Relaxed surfaces of ScTlB (R-3m)

Miller indices refer to the conventional cell with roughly a = 3.3 Å, c = 33.6 Å. A slab's termination, or an adsorbate's site, needn't be the most stable one. Unless it was free, the lattice is the bulk crystal's, which may come from another functional.

A (0001) slab with O added as an adsorbate (B8OSc8Tl8), relaxed in r2SCAN with the first 16 atoms held:
25
Lattice="6.5473 0 0 -3.2737 5.6701 0 0 0 23.2553" pbc="T T F"
Tl 0 0 6.082
Tl 3.274 0 6.082
Tl -1.637 2.835 6.082
Tl 1.637 2.835 6.082
Sc 0 1.89 8.69
Sc 3.274 1.89 8.69
Sc -1.637 4.725 8.69
Sc 1.637 4.725 8.69
B 0 0 10.39
B 3.274 0 10.39
B 1.637 0.945 10.366
B 4.91 0.945 10.366
B -1.637 2.835 10.39
B 1.637 2.835 10.39
B 0 3.78 10.366
B 3.274 3.78 10.366
Sc -1.637 4.725 12.033
Sc -0.011 1.884 12.067
Sc 3.284 1.883 12.067
Sc 1.636 4.738 12.067
Tl 4.91 0.945 14.573
Tl 1.636 0.984 14.618
Tl 0.033 3.76 14.618
Tl 3.236 3.758 14.616
O -1.641 4.723 15.748

A (0001) slab with O added as an adsorbate (B8OSc8Tl8), relaxed in r2SCAN with the first 16 atoms held:
25
Lattice="6.5473 0 0 -3.2737 5.6701 0 0 0 23.2553" pbc="T T F"
Tl 0 0 6.082
Tl 3.274 0 6.082
Tl -1.637 2.835 6.082
Tl 1.637 2.835 6.082
Sc 0 1.89 8.69
Sc 3.274 1.89 8.69
Sc -1.637 4.725 8.69
Sc 1.637 4.725 8.69
B 0 0 10.39
B 3.274 0 10.39
B 1.637 0.945 10.366
B 4.91 0.945 10.366
B -1.637 2.835 10.39
B 1.637 2.835 10.39
B 0 3.78 10.366
B 3.274 3.78 10.366
Sc 0.002 1.888 12.034
Sc 3.272 1.888 12.034
Sc -1.637 4.727 12.035
Sc 1.637 4.725 12.136
Tl 4.91 0.929 14.614
Tl 0.01 3.78 14.613
Tl 3.264 3.78 14.613
Tl 1.637 0.939 14.686
O 4.91 2.83 15.834
